Relaxed structures from a DFT study of these cases:
- a Si dangling bond (backed by three Si) with added F near the interface of Si2N2O on Si(001)
- a Si dangling bond (backed by three Si) near the interface of Si2N2O on Si(001)

They can include metastable forms and reference structures, such as a clean host or a free molecule. Learned potentials proposed many of the starting structures, and made any amorphous part.

A periodic cell (FH8N50O25Si161, charge -1), relaxed in r2SCAN:
245
Lattice="11.5491 0 0 0 11.5491 0 -0.0578 0.2343 28.0609" pbc="T T T"
O 7.357 7.48 0.103
N 11.322 0.23 0.167
N 3.496 3.334 0.355
Si 9.488 3.91 0.72
Si 6.534 11.482 0.673
Si 1.378 0.331 0.893
Si 5.098 3.7 0.914
Si 5.89 7.632 0.865
Si 1.359 7.768 0.91
Si 9.696 0.096 0.985
Si 10.473 7.807 0.99
Si 2.07 4.022 1.14
Si 1.894 9.808 2.039
Si 5.813 1.81 2.093
Si 9.618 5.869 2.076
Si 5.959 9.644 2.098
Si 9.521 2.06 2.247
Si 5.582 5.709 2.175
Si 9.752 9.673 2.252
Si 1.666 2.084 2.409
Si 1.916 5.98 2.363
Si 7.637 5.814 3.439
Si 3.895 9.757 3.376
Si 3.807 1.914 3.471
Si 7.617 1.988 3.583
Si 11.468 5.774 3.596
Si 7.781 9.617 3.57
Si 0.088 9.747 3.617
Si 11.355 2.041 3.739
Si 3.826 5.93 3.679
Si 3.83 3.88 4.847
Si 3.826 0.048 4.878
Si 7.664 3.936 4.885
Si 7.674 7.699 4.909
Si 11.528 7.763 4.916
Si 3.865 7.893 4.908
Si 7.69 11.584 4.906
Si 11.505 0.076 5.012
Si 11.47 3.946 5.046
Si 5.732 3.935 6.232
Si 1.925 0.076 6.288
Si 5.751 0.058 6.255
Si 1.934 3.893 6.253
Si 9.53 3.935 6.328
Si 9.593 7.743 6.293
Si 1.925 7.779 6.264
Si 5.762 7.803 6.299
Si 9.567 11.6 6.33
Si 1.92 2.005 7.64
Si 5.752 2.015 7.598
Si 1.938 5.817 7.6
Si 5.725 5.833 7.624
Si 1.892 9.697 7.637
Si 9.578 2.001 7.662
Si 9.584 5.833 7.686
Si 5.754 9.723 7.671
Si 9.565 9.675 7.668
Si -0.016 2.006 8.984
Si 3.843 2.021 8.99
Si 7.645 2.011 9.002
Si 0.014 5.797 8.971
Si 3.819 5.815 9.009
Si 7.636 5.826 9.013
Si 3.814 9.712 9.023
Si 11.521 9.69 8.985
Si 7.654 9.72 9.06
Si 11.508 0.103 10.347
Si -0.015 7.712 10.31
Si 3.815 7.746 10.337
Si 7.612 7.746 10.349
Si 3.822 0.129 10.371
Si 7.631 0.133 10.402
Si -0.008 3.9 10.385
Si 3.812 3.902 10.415
Si 7.657 3.902 10.41
Si 9.563 7.671 11.623
Si 1.902 0.169 11.724
Si 9.57 0.158 11.715
Si 5.707 7.728 11.712
Si 1.914 7.755 11.696
F 11.376 9.684 11.722
Si 5.712 0.117 11.775
Si 1.887 3.899 11.814
Si 5.73 3.879 11.793
Si 9.612 3.893 11.761
Si 9.759 9.653 12.852
Si 1.917 9.746 12.982
Si 5.734 9.672 13.007
Si 5.744 5.814 13.117
Si 9.557 5.841 13.063
Si 1.925 5.871 13.111
Si 9.64 1.997 13.179
Si 1.891 1.998 13.257
Si 5.718 2.005 13.255
Si 7.756 9.536 14.143
Si 3.801 9.703 14.334
Si 11.489 6.001 14.383
Si 0.026 9.845 14.353
Si 7.729 1.933 14.538
Si 3.849 5.804 14.514
Si 7.671 5.773 14.48
Si 3.788 1.987 14.71
Si 11.514 2.041 14.689
Si 7.673 11.341 15.571
Si 3.787 7.812 15.721
Si 7.598 7.77 15.708
Si -0.017 7.994 15.691
Si 0.002 4.196 15.844
Si 7.815 3.885 15.911
Si 3.812 11.442 15.913
Si 11.446 11.512 15.982
Si 3.809 4.003 16.089
Si 9.548 8.215 16.908
Si 5.865 10.695 16.89
Si 1.862 7.865 17.084
Si 5.66 8.178 17.061
Si 5.895 3.672 17.231
Si 9.363 11.121 17.168
Si 9.74 4.416 17.321
Si 1.801 4.643 17.326
Si 1.839 11.115 17.261
O 9.268 1.014 18.003
N 1.703 6.299 18.039
N 1.914 9.45 17.985
N 9.1 9.588 18.06
N 6.082 2.197 18.276
H 10.082 3.35 18.288
O 5.325 7.275 18.443
O 1.496 3.508 18.5
Si 9.765 6.579 18.463
N 1.945 0.664 18.615
N 6.307 4.696 18.634
Si 6.162 0.495 18.721
N 8.262 7.147 19.11
Si 1.736 2.208 19.423
Si 5.506 5.984 19.427
Si 8.847 1.464 19.487
Si 6.641 3.268 19.512
Si 8.302 8.846 19.479
N 11.024 7.048 19.644
N 4.864 11.214 19.609
Si 3.325 0.347 19.716
Si 1.118 6.556 19.68
Si 1.661 9.457 19.684
N 7.499 0.482 19.883
H 7.929 6.672 19.944
O 6.821 9.385 19.945
N 3.379 2.056 19.979
N 8.242 3.022 19.976
N 4.111 5.143 20.008
O 0.084 9.661 20.037
N 2.109 7.912 20.345
O 10.124 1.173 20.446
N 2.527 10.63 20.611
Si 4.122 3.42 20.671
Si 10.851 8.403 20.72
Si 5.514 10.012 20.749
N 1.336 5.316 20.79
O 6.271 6.474 20.842
N 0.811 2.489 20.944
O 5.714 3.13 20.859
N 9.232 8.789 20.948
Si 2.996 5.477 21.248
N 4.728 8.593 21.441
Si 7.492 0.339 21.594
Si 10.847 2.07 21.591
Si 8.433 3.269 21.689
O 10.046 3.498 21.793
Si 1.34 3.904 21.787
Si 3.075 8.132 21.811
N 3.057 3.883 21.884
N 6.027 11.134 21.995
H 7.696 4.441 22.138
Si 5.908 7.455 22.112
O -0.02 8.194 22.189
Si 2.419 10.779 22.281
N 8.714 10.98 22.341
N 8.036 1.774 22.496
N 3.05 6.585 22.526
Si 8.685 9.296 22.483
O 3.608 11.731 22.73
N 7.168 8.48 22.754
O 1.07 11.422 22.845
N 2.589 9.261 22.992
Si 5.13 0.322 23.221
N 10.75 1.424 23.216
Si 9.135 0.719 23.411
N 5.167 2.034 23.388
H 6.046 2.534 23.415
N 0.804 4.26 23.44
N 5.378 6.389 23.472
H 6.782 8.827 23.633
Si 11.098 8.075 23.747
Si 0.809 1.085 23.891
O 7.943 6.065 23.866
N 10.529 6.498 23.937
N 9.734 9.127 23.917
N 2.197 2.123 23.962
Si 3.771 5.975 23.996
Si 3.871 2.606 24.303
N 3.493 4.315 24.448
Si 11.314 5.101 24.425
Si 6.523 5.964 24.613
Si 2.19 9.362 24.646
Si 1.886 3.676 24.671
Si 9.207 5.943 24.823
N 0.875 8.218 24.85
N 5.4 11.351 24.817
N 8.516 11.566 24.906
N 9.867 4.352 25.015
H 1.775 10.697 24.955
H 5.214 10.404 25.121
O 6.549 4.46 25.217
Si 9.203 10.035 25.281
N 3.205 6.786 25.414
O 0.56 0.717 25.454
O 3.453 9.3 25.739
O 6.433 7.102 25.784
N 0.662 5.537 25.878
Si 1.508 6.985 25.879
N 4.12 2.072 25.971
Si 5.408 0.967 26.072
N 6.853 1.949 26.145
O 8.072 9.188 26.105
O 8.917 6.684 26.242
N 9.785 1.739 26.323
N 1.624 3.24 26.337
O 10.409 10.49 26.283
Si 8.249 0.978 26.37
Si 9.753 3.433 26.445
Si 10.971 0.479 26.545
Si 6.868 3.618 26.595
Si 7.699 7.703 26.607
Si 3.547 7.948 26.653
Si 2.934 2.433 27.146
Si 0.789 4.421 27.26
N 8.36 3.882 27.362
N 1.986 7.676 27.394
O 5.44 11.646 27.458
O 5.77 4.237 27.566
H 10.016 8.188 27.638
N 10.779 3.982 27.694
O 4.717 8.031 27.728
O 2.401 1.011 27.786
N 8.136 0.282 28.002

A periodic cell (FH8N50O25Si161, charge -1), relaxed in r2SCAN:
245
Lattice="11.5491 0 0 0 11.5491 0 -0.0578 0.2343 28.0609" pbc="T T T"
O 7.358 7.473 0.104
N 11.329 0.23 0.168
N 3.505 3.333 0.344
Si 9.495 3.908 0.721
Si 6.537 11.482 0.675
Si 1.386 0.331 0.894
Si 5.104 3.699 0.911
Si 5.893 7.628 0.868
Si 1.368 7.768 0.912
Si 9.702 0.095 0.988
Si 10.481 7.805 0.993
Si 2.084 4.023 1.134
Si 1.906 9.808 2.038
Si 5.818 1.814 2.095
Si 9.626 5.866 2.078
Si 5.964 9.642 2.098
Si 5.587 5.702 2.179
Si 9.529 2.061 2.25
Si 9.759 9.671 2.253
Si 1.68 2.09 2.404
Si 1.934 5.976 2.358
Si 7.642 5.807 3.439
Si 3.904 9.756 3.383
Si 3.815 1.915 3.479
Si 7.622 1.992 3.584
Si 11.487 5.763 3.586
Si 7.787 9.616 3.57
Si 0.1 9.746 3.612
Si 11.372 2.047 3.732
Si 3.834 5.929 3.688
Si 3.846 0.048 4.887
Si 3.832 3.88 4.86
Si 7.67 3.936 4.896
Si 7.673 7.693 4.902
Si 0.006 7.751 4.898
Si 3.885 7.892 4.919
Si 7.689 11.587 4.901
Si 11.531 0.084 4.998
Si 11.475 3.945 5.05
Si 5.736 3.936 6.243
Si 9.614 7.726 6.246
Si 1.941 0.067 6.292
Si 9.586 0.056 6.292
Si 1.931 3.893 6.268
Si 9.54 3.931 6.343
Si 1.94 7.787 6.268
Si 5.78 7.826 6.319
Si 5.766 11.584 6.276
Si 1.921 1.995 7.649
Si 5.756 2.008 7.6
Si 1.939 5.827 7.609
Si 5.731 5.842 7.627
Si 9.6 9.663 7.575
Si 9.575 1.983 7.668
Si 9.584 5.844 7.687
Si 1.933 9.696 7.659
Si 5.864 9.725 7.726
Si -0.019 1.999 8.998
Si 3.846 2.02 8.993
Si 7.641 2.023 9.014
Si 0.011 5.803 8.984
Si 3.822 5.821 9.013
Si 7.637 5.818 9.024
Si -0.01 9.691 8.973
Si 3.874 9.715 9.001
Si 7.826 9.722 9.149
F 9.397 9.739 10.2
Si -0.01 7.726 10.315
Si 3.812 7.762 10.329
Si 3.825 0.119 10.363
Si 11.524 0.094 10.359
Si 7.608 0.174 10.429
Si -0.012 3.9 10.395
Si 3.816 3.905 10.416
Si 7.665 3.904 10.413
Si 7.599 7.712 10.372
Si 9.596 0.123 11.743
Si 1.901 0.169 11.715
Si 5.692 7.709 11.718
Si 9.59 7.71 11.653
Si 1.902 7.758 11.684
Si 5.696 0.147 11.786
Si 1.89 3.9 11.814
Si 5.733 3.883 11.794
Si 9.613 3.891 11.775
Si 1.896 9.745 12.949
Si 5.696 9.677 12.982
Si 9.623 9.654 12.969
Si 5.738 5.81 13.13
Si 1.919 5.875 13.115
Si 9.581 5.851 13.071
Si 9.668 1.985 13.192
Si 1.888 1.997 13.263
Si 5.712 2.019 13.27
Si 7.665 9.543 14.214
Si 3.769 9.699 14.332
Si -0.003 9.825 14.292
Si 11.495 5.982 14.4
Si 7.736 1.945 14.532
Si 3.843 5.797 14.519
Si 7.679 5.771 14.476
Si -0.028 2.047 14.703
Si 3.783 1.994 14.718
Si 7.655 11.372 15.597
Si 7.595 7.747 15.737
Si 3.775 7.807 15.72
Si -0.018 7.993 15.672
Si 7.817 3.888 15.913
Si 0.012 4.189 15.865
Si 3.794 11.443 15.908
Si 11.44 11.497 15.947
Si 3.802 4.004 16.1
Si 9.557 8.22 16.909
Si 5.843 10.696 16.896
Si 1.855 7.867 17.084
Si 5.648 8.178 17.064
Si 5.896 3.673 17.23
Si 9.365 11.12 17.166
Si 9.741 4.417 17.328
Si 1.802 4.645 17.338
Si 1.826 11.109 17.258
O 9.288 1.011 18.006
N 1.695 6.306 18.04
N 1.908 9.449 17.986
N 9.102 9.59 18.06
N 6.083 2.196 18.273
H 10.078 3.356 18.302
O 5.315 7.272 18.442
O 1.496 3.512 18.511
Si 9.768 6.581 18.464
N 1.934 0.663 18.609
N 6.308 4.697 18.633
Si 6.156 0.496 18.725
N 8.261 7.15 19.102
Si 1.73 2.206 19.425
Si 5.502 5.981 19.427
Si 8.851 1.461 19.487
Si 6.642 3.267 19.511
Si 8.301 8.847 19.479
N 11.021 7.048 19.649
N 4.859 11.214 19.612
Si 3.318 0.344 19.713
Si 1.115 6.557 19.685
Si 1.656 9.456 19.686
N 7.501 0.478 19.878
H 7.923 6.672 19.932
O 6.818 9.384 19.939
N 3.375 2.051 19.974
N 8.241 3.018 19.975
N 4.107 5.139 20.004
O 0.079 9.659 20.035
N 2.107 7.913 20.346
O 10.123 1.17 20.45
N 2.52 10.63 20.609
Si 4.118 3.415 20.667
Si 10.847 8.403 20.723
N 1.335 5.316 20.792
O 6.27 6.474 20.839
Si 5.513 10.011 20.75
N 0.808 2.486 20.945
O 5.711 3.126 20.854
N 9.228 8.788 20.948
Si 2.996 5.474 21.248
N 4.728 8.591 21.44
Si 7.495 0.336 21.593
Si 10.846 2.068 21.595
Si 8.432 3.266 21.689
O 10.044 3.496 21.794
Si 1.339 3.902 21.788
Si 3.075 8.13 21.812
N 3.055 3.879 21.88
N 6.03 11.133 21.992
H 7.692 4.438 22.134
Si 5.908 7.453 22.112
O -0.021 8.197 22.19
Si 2.419 10.777 22.281
N 8.716 10.979 22.341
N 8.037 1.771 22.495
N 3.053 6.582 22.524
Si 8.685 9.294 22.486
O 3.61 11.728 22.724
N 7.167 8.48 22.753
O 1.071 11.421 22.846
N 2.59 9.259 22.991
Si 5.132 0.322 23.219
N 10.75 1.422 23.219
Si 9.135 0.716 23.414
N 5.168 2.034 23.382
H 6.047 2.532 23.417
N 0.804 4.258 23.439
N 5.38 6.387 23.469
H 6.782 8.822 23.635
Si 11.099 8.075 23.749
Si 0.81 1.084 23.893
O 7.947 6.064 23.862
N 10.532 6.497 23.936
N 9.734 9.125 23.919
N 2.199 2.122 23.959
Si 3.774 5.973 23.996
Si 3.873 2.604 24.301
N 3.494 4.313 24.444
Si 11.316 5.101 24.425
Si 6.527 5.964 24.612
Si 2.195 9.361 24.647
Si 1.888 3.675 24.671
Si 9.209 5.941 24.821
N 0.878 8.217 24.849
N 5.403 11.351 24.815
N 8.517 11.564 24.907
N 9.87 4.351 25.013
H 1.782 10.697 24.954
H 5.215 10.405 25.12
O 6.555 4.459 25.215
Si 9.204 10.034 25.285
N 3.209 6.785 25.412
O 0.564 0.713 25.454
O 3.458 9.298 25.738
O 6.436 7.103 25.78
N 0.669 5.534 25.874
Si 1.512 6.984 25.879
N 4.124 2.07 25.966
Si 5.413 0.967 26.072
N 6.858 1.949 26.142
O 8.075 9.187 26.108
O 8.919 6.682 26.24
N 9.79 1.737 26.32
N 1.627 3.237 26.334
O 10.413 10.489 26.283
Si 8.254 0.978 26.372
Si 9.759 3.432 26.445
Si 10.976 0.478 26.547
Si 6.874 3.618 26.594
Si 7.701 7.7 26.608
Si 3.552 7.945 26.654
Si 2.939 2.43 27.143
Si 0.795 4.419 27.26
N 8.367 3.88 27.361
N 1.991 7.674 27.392
O 5.446 11.647 27.457
O 5.778 4.241 27.564
H 10.025 8.182 27.639
N 10.785 3.981 27.692
O 4.722 8.026 27.728
O 2.406 1.008 27.781
N 8.14 0.284 28.003

A periodic cell (FH8N50O25Si161, charge -1), relaxed in r2SCAN:
245
Lattice="11.5491 0 0 0 11.5491 0 -0.0578 0.2343 28.0609" pbc="T T T"
O 7.355 7.474 0.104
N 11.322 0.228 0.167
N 3.494 3.331 0.35
Si 9.487 3.906 0.718
Si 6.532 11.479 0.672
Si 1.378 0.329 0.893
Si 5.097 3.696 0.908
Si 5.888 7.626 0.865
Si 1.36 7.764 0.91
Si 9.695 0.093 0.985
Si 10.474 7.802 0.989
Si 2.07 4.019 1.137
Si 1.895 9.804 2.038
Si 5.813 1.809 2.089
Si 9.619 5.863 2.075
Si 5.958 9.64 2.095
Si 9.522 2.058 2.246
Si 5.583 5.698 2.172
Si 9.753 9.668 2.249
Si 1.668 2.083 2.409
Si 1.917 5.975 2.363
Si 7.636 5.803 3.434
Si 3.895 9.753 3.375
Si 3.81 1.916 3.471
Si 7.616 1.988 3.579
Si 11.469 5.766 3.596
Si 7.781 9.613 3.567
Si 0.088 9.744 3.615
Si 11.356 2.039 3.738
Si 3.828 5.917 3.677
Si 3.829 0.049 4.873
Si 3.828 3.874 4.861
Si 7.67 3.931 4.889
Si 7.671 7.689 4.898
Si 11.53 7.757 4.911
Si 3.87 7.882 4.9
Si 7.69 11.583 4.899
Si 11.508 0.073 5.009
Si 11.472 3.941 5.051
Si 5.74 3.938 6.235
Si 1.93 0.08 6.282
Si 5.753 0.061 6.251
Si 9.566 0.054 6.321
Si 1.927 3.878 6.27
Si 9.535 3.918 6.338
Si 9.588 7.726 6.277
Si 1.932 7.764 6.251
Si 5.765 7.801 6.296
Si 5.758 2.016 7.598
Si 1.932 5.812 7.606
Si 5.732 5.838 7.629
Si 1.91 9.688 7.605
Si 9.551 9.664 7.631
Si 1.896 1.989 7.666
Si 9.599 1.986 7.682
Si 9.587 5.825 7.685
Si 5.756 9.725 7.665
Si 11.52 9.664 8.902
Si 3.844 2.027 8.98
Si 7.652 2.011 9.001
Si 0.008 5.768 8.985
Si 3.82 5.817 9.007
Si 7.646 5.834 9.021
Si 3.816 9.717 9.016
Si 7.66 9.723 9.05
Si 11.526 1.907 9.051
Si 0.005 7.717 10.275
Si 3.825 7.751 10.329
Si 3.848 0.141 10.362
Si 7.639 0.133 10.402
Si -0.006 3.858 10.38
Si 3.814 3.905 10.413
Si 7.661 3.903 10.409
Si 7.643 7.762 10.357
Si -0.02 11.487 10.441
F 0.013 9.891 11.503
Si 9.611 7.74 11.628
Si 1.96 0.216 11.738
Si 9.559 0.153 11.734
Si 5.719 7.731 11.704
Si 1.921 7.77 11.687
Si 5.723 0.123 11.772
Si 1.887 3.91 11.811
Si 5.732 3.884 11.789
Si 9.616 3.905 11.758
Si 9.571 5.873 13.046
Si 5.693 9.675 12.998
Si 9.607 9.676 12.951
Si 1.925 9.769 12.962
Si 5.747 5.819 13.113
Si 1.927 5.885 13.102
Si 9.639 2.007 13.181
Si 1.909 2.026 13.269
Si 5.72 2.012 13.255
Si 7.664 9.531 14.21
Si 0.004 9.838 14.292
Si 11.494 6.003 14.379
Si 3.778 9.696 14.351
Si 7.728 1.945 14.539
Si 3.851 5.807 14.51
Si 7.679 5.78 14.468
Si 3.797 1.997 14.721
Si 11.517 2.043 14.683
Si 7.657 11.365 15.594
Si 7.589 7.747 15.742
Si 3.785 7.805 15.73
Si -0.021 8.006 15.67
Si 0.002 4.197 15.839
Si 7.816 3.895 15.908
Si 3.806 11.447 15.916
Si 11.44 11.498 15.95
Si 3.813 4.013 16.094
Si 9.555 8.22 16.908
Si 5.85 10.697 16.902
Si 1.854 7.868 17.079
Si 5.65 8.177 17.076
Si 5.897 3.682 17.233
Si 9.365 11.122 17.167
Si 9.741 4.421 17.318
Si 1.797 4.646 17.323
Si 1.829 11.113 17.255
O 9.282 1.012 18.006
N 1.69 6.304 18.034
N 1.907 9.45 17.982
N 9.101 9.59 18.06
N 6.085 2.201 18.273
H 10.079 3.354 18.286
O 1.491 3.511 18.496
Si 9.766 6.581 18.462
O 5.318 7.276 18.457
N 1.933 0.664 18.609
N 6.312 4.7 18.638
Si 6.157 0.5 18.726
N 8.26 7.15 19.106
Si 1.729 2.209 19.418
Si 5.506 5.982 19.435
Si 8.849 1.463 19.487
Si 6.643 3.269 19.513
Si 8.3 8.848 19.479
N 11.02 7.046 19.648
N 4.859 11.218 19.615
Si 3.317 0.347 19.712
Si 1.114 6.556 19.68
Si 1.656 9.456 19.682
N 7.499 0.483 19.882
H 7.927 6.673 19.938
O 6.818 9.387 19.941
N 3.373 2.056 19.97
N 8.243 3.02 19.977
N 4.11 5.14 20.008
O 0.078 9.658 20.035
N 2.106 7.912 20.343
O 10.122 1.17 20.449
N 2.518 10.63 20.607
Si 4.119 3.416 20.668
Si 10.847 8.401 20.722
Si 5.512 10.013 20.75
N 1.336 5.315 20.788
O 6.272 6.473 20.847
N 0.808 2.489 20.94
O 5.711 3.124 20.855
N 9.228 8.787 20.949
Si 2.995 5.474 21.248
N 4.726 8.592 21.44
Si 7.493 0.338 21.594
Si 10.846 2.068 21.593
Si 8.432 3.267 21.69
O 10.045 3.497 21.795
Si 1.338 3.902 21.785
Si 3.073 8.13 21.809
N 3.054 3.879 21.881
N 6.029 11.133 21.994
H 7.693 4.439 22.136
Si 5.907 7.456 22.115
O -0.022 8.195 22.189
Si 2.417 10.778 22.278
N 8.715 10.979 22.34
N 8.036 1.772 22.497
N 3.049 6.583 22.524
Si 8.683 9.295 22.484
O 3.608 11.73 22.72
N 7.164 8.484 22.755
O 1.069 11.42 22.846
N 2.588 9.26 22.99
Si 5.128 0.322 23.218
N 10.75 1.423 23.218
Si 9.135 0.716 23.413
N 5.166 2.033 23.386
H 6.045 2.532 23.415
N 0.802 4.259 23.438
N 5.376 6.389 23.472
H 6.774 8.84 23.629
Si 11.096 8.073 23.747
Si 0.809 1.083 23.892
O 7.941 6.066 23.864
N 10.528 6.496 23.935
N 9.732 9.125 23.918
N 2.197 2.12 23.96
Si 3.77 5.973 23.995
Si 3.87 2.604 24.302
N 3.491 4.313 24.446
Si 11.312 5.099 24.424
Si 6.522 5.963 24.613
Si 2.19 9.36 24.645
Si 1.885 3.674 24.669
Si 9.205 5.941 24.82
N 0.875 8.216 24.849
N 5.394 11.348 24.814
N 8.513 11.562 24.906
N 9.865 4.35 25.011
H 1.776 10.695 24.955
H 5.2 10.403 25.119
O 6.551 4.456 25.212
Si 9.201 10.032 25.283
N 3.203 6.784 25.413
O 0.56 0.714 25.455
O 3.453 9.296 25.737
O 6.432 7.098 25.785
N 0.661 5.534 25.875
Si 1.506 6.983 25.879
N 4.119 2.069 25.969
Si 5.406 0.964 26.07
N 6.852 1.946 26.141
O 8.071 9.185 26.107
O 8.916 6.681 26.24
N 9.784 1.736 26.319
N 1.622 3.237 26.334
O 10.409 10.488 26.283
Si 8.248 0.975 26.369
Si 9.751 3.431 26.442
Si 10.97 0.477 26.545
Si 6.867 3.614 26.591
Si 7.698 7.699 26.608
Si 3.546 7.944 26.653
Si 2.932 2.43 27.144
Si 0.788 4.418 27.258
N 8.359 3.879 27.359
N 1.985 7.672 27.393
O 5.439 11.643 27.455
O 5.766 4.234 27.557
H 10.02 8.18 27.636
N 10.777 3.979 27.69
O 4.716 8.026 27.727
O 2.399 1.008 27.783
N 8.134 0.28 28.001

A periodic cell (FH8N50O25Si161, charge -1), relaxed in r2SCAN:
245
Lattice="11.5491 0 0 0 11.5491 0 -0.0578 0.2343 28.0609" pbc="T T T"
O 7.359 7.466 0.1
N 11.322 0.242 0.172
N 3.492 3.359 0.334
Si 9.483 3.92 0.72
Si 6.533 11.493 0.674
Si 1.38 0.344 0.9
Si 5.097 3.727 0.882
Si 5.894 7.636 0.864
Si 1.358 7.781 0.911
Si 9.695 0.108 0.993
Si 10.473 7.819 0.99
Si 2.071 4.037 1.136
Si 1.898 9.818 2.038
Si 5.822 1.853 2.055
Si 9.619 5.882 2.079
Si 5.965 9.647 2.091
Si 9.524 2.079 2.248
Si 5.581 5.715 2.174
Si 9.75 9.683 2.252
Si 1.675 2.103 2.411
Si 1.913 5.994 2.366
Si 3.835 1.96 3.443
Si 7.633 5.834 3.434
Si 3.908 9.774 3.363
Si 7.603 2.025 3.558
Si 11.466 5.787 3.603
Si 7.777 9.64 3.567
Si 0.089 9.766 3.611
Si 11.359 2.05 3.735
Si 3.826 5.946 3.679
Si 3.869 0.09 4.826
Si 7.683 0.079 4.87
Si 3.832 3.901 4.859
Si 7.667 3.959 4.883
Si 7.674 7.72 4.906
Si 11.528 7.782 4.916
Si 3.861 7.913 4.906
Si 11.519 0.089 5.014
Si 11.47 3.956 5.05
Si 1.976 0.119 6.226
Si 5.761 0.07 6.243
Si 5.741 3.944 6.243
Si 9.564 0.074 6.305
Si 1.928 3.912 6.272
Si 9.53 3.947 6.336
Si 1.924 7.812 6.269
Si 5.761 7.817 6.299
Si 9.59 7.759 6.292
Si 1.908 2.005 7.642
Si 5.757 2.012 7.602
Si 5.732 5.848 7.633
Si 1.942 5.851 7.611
Si 9.504 9.697 7.62
Si 1.943 9.766 7.575
Si 9.583 2.004 7.662
Si 9.581 5.853 7.689
Si 5.744 9.732 7.673
Si 11.49 10.677 8.33
Si 3.837 2.025 8.982
Si 7.655 2.013 9.003
Si 11.525 2.085 8.995
Si 0.011 5.803 8.97
Si 3.822 5.814 9.018
Si 7.646 5.826 9.029
Si 3.803 9.712 9.02
Si 7.651 9.715 9.051
F 0.166 8.933 9.927
Si 3.816 7.743 10.343
Si 3.83 0.127 10.362
Si 7.661 0.119 10.399
Si -0.02 0.232 10.377
Si 3.817 3.896 10.421
Si 7.662 3.896 10.419
Si -0.004 3.953 10.424
Si 7.646 7.752 10.363
Si 0.032 7.445 10.579
Si 1.906 0.138 11.72
Si 9.563 7.649 11.719
Si 5.721 7.716 11.713
Si 9.618 11.645 11.719
Si 5.726 0.122 11.765
Si 1.899 3.877 11.832
Si 5.735 3.873 11.799
Si 9.608 3.882 11.778
Si 1.995 7.637 11.822
Si 9.636 9.637 12.941
Si 1.903 9.706 12.952
Si 5.698 9.671 12.985
Si 5.751 5.801 13.132
Si 9.549 5.8 13.132
Si 9.651 1.958 13.181
Si 1.97 5.779 13.218
Si 1.896 1.96 13.263
Si 5.722 1.999 13.259
Si 7.674 9.535 14.202
Si 3.774 9.687 14.34
Si 0.003 9.804 14.284
Si 11.497 5.959 14.421
Si 7.733 1.931 14.538
Si 7.658 5.751 14.523
Si 3.894 5.766 14.578
Si -0.031 2.02 14.69
Si 3.793 1.977 14.716
Si 7.662 11.356 15.599
Si 7.596 7.747 15.745
Si 3.787 7.797 15.735
Si -0.019 7.979 15.677
Si 7.814 3.862 15.938
Si 0 4.159 15.876
Si 3.802 11.433 15.914
Si 11.44 11.478 15.943
Si 3.819 3.973 16.128
Si 9.558 8.21 16.917
Si 5.85 10.687 16.905
Si 1.859 7.858 17.087
Si 5.654 8.179 17.077
Si 9.368 11.108 17.173
Si 5.896 3.651 17.251
Si 9.738 4.398 17.348
Si 1.801 4.631 17.341
Si 1.83 11.1 17.258
O 9.29 0.999 18.01
N 1.69 6.295 18.039
N 1.908 9.44 17.986
N 9.105 9.58 18.066
N 6.085 2.183 18.292
H 10.08 3.343 18.327
O 5.323 7.263 18.446
O 1.492 3.504 18.516
Si 9.768 6.57 18.473
N 1.935 0.657 18.607
N 6.312 4.685 18.645
Si 6.16 0.486 18.736
N 8.26 7.144 19.107
Si 1.729 2.197 19.43
Si 5.505 5.971 19.434
Si 8.853 1.45 19.493
Si 6.644 3.257 19.527
Si 8.301 8.841 19.487
N 4.859 11.204 19.615
Si 3.319 0.337 19.714
Si 1.114 6.55 19.688
N 11.02 7.041 19.654
Si 1.654 9.45 19.686
N 7.505 0.466 19.885
H 7.919 6.666 19.935
O 6.816 9.377 19.942
N 3.375 2.044 19.975
N 8.243 3.006 19.984
N 4.108 5.132 20.008
O 0.075 9.653 20.029
N 2.104 7.907 20.346
O 10.128 1.16 20.453
N 2.515 10.625 20.608
Si 4.117 3.407 20.674
Si 10.846 8.4 20.727
N 1.335 5.309 20.792
O 6.271 6.469 20.843
Si 5.513 10.005 20.757
N 0.809 2.479 20.948
O 5.71 3.119 20.865
N 9.227 8.782 20.954
Si 2.995 5.468 21.251
N 4.725 8.585 21.439
Si 7.496 0.33 21.601
Si 10.848 2.059 21.6
Si 8.436 3.259 21.696
O 10.048 3.489 21.795
Si 1.337 3.896 21.792
Si 3.073 8.126 21.813
N 3.053 3.873 21.883
N 6.028 11.13 21.997
H 7.697 4.434 22.137
Si 5.906 7.449 22.115
O -0.019 8.205 22.193
Si 2.416 10.776 22.281
N 8.717 10.974 22.346
N 8.037 1.766 22.5
N 3.048 6.578 22.525
Si 8.683 9.291 22.493
O 3.608 11.731 22.711
N 7.162 8.48 22.754
O 1.069 11.42 22.846
N 2.591 9.258 22.991
Si 5.126 0.323 23.22
N 10.749 1.417 23.223
Si 9.134 0.712 23.421
N 5.162 2.035 23.384
H 6.042 2.531 23.43
N 0.801 4.256 23.439
N 5.376 6.385 23.468
H 6.777 8.822 23.636
Si 11.098 8.077 23.753
Si 0.809 1.079 23.898
O 7.946 6.071 23.853
N 10.533 6.499 23.929
N 9.731 9.124 23.925
N 2.195 2.119 23.962
Si 3.77 5.972 23.999
Si 3.869 2.605 24.306
N 3.488 4.313 24.446
Si 11.314 5.103 24.424
Si 6.529 5.96 24.605
Si 2.194 9.363 24.648
Si 1.882 3.673 24.673
Si 9.207 5.945 24.813
N 5.391 11.354 24.816
N 0.876 8.223 24.852
H 1.787 10.702 24.949
N 8.51 11.564 24.911
N 9.866 4.354 25.008
H 5.21 10.407 25.122
O 6.563 4.449 25.19
Si 9.198 10.035 25.291
N 3.205 6.788 25.411
O 0.56 0.709 25.459
O 3.456 9.299 25.738
O 6.437 7.093 25.777
N 0.663 5.539 25.873
Si 1.509 6.987 25.882
N 4.117 2.075 25.971
Si 5.405 0.969 26.075
N 6.849 1.952 26.143
O 8.065 9.186 26.107
O 8.921 6.686 26.232
N 9.783 1.743 26.315
N 1.613 3.24 26.334
O 10.405 10.494 26.29
Si 8.247 0.984 26.375
Si 9.749 3.439 26.443
Si 10.969 0.484 26.552
Si 6.865 3.625 26.585
Si 7.699 7.697 26.605
Si 3.55 7.947 26.655
Si 2.93 2.442 27.146
Si 0.784 4.426 27.261
N 8.355 3.888 27.357
N 1.989 7.676 27.394
O 5.758 4.274 27.526
O 5.441 11.644 27.455
H 10.011 8.189 27.637
N 10.772 3.993 27.689
O 4.726 8.03 27.718
O 2.401 1.021 27.788
N 8.136 0.292 28.003
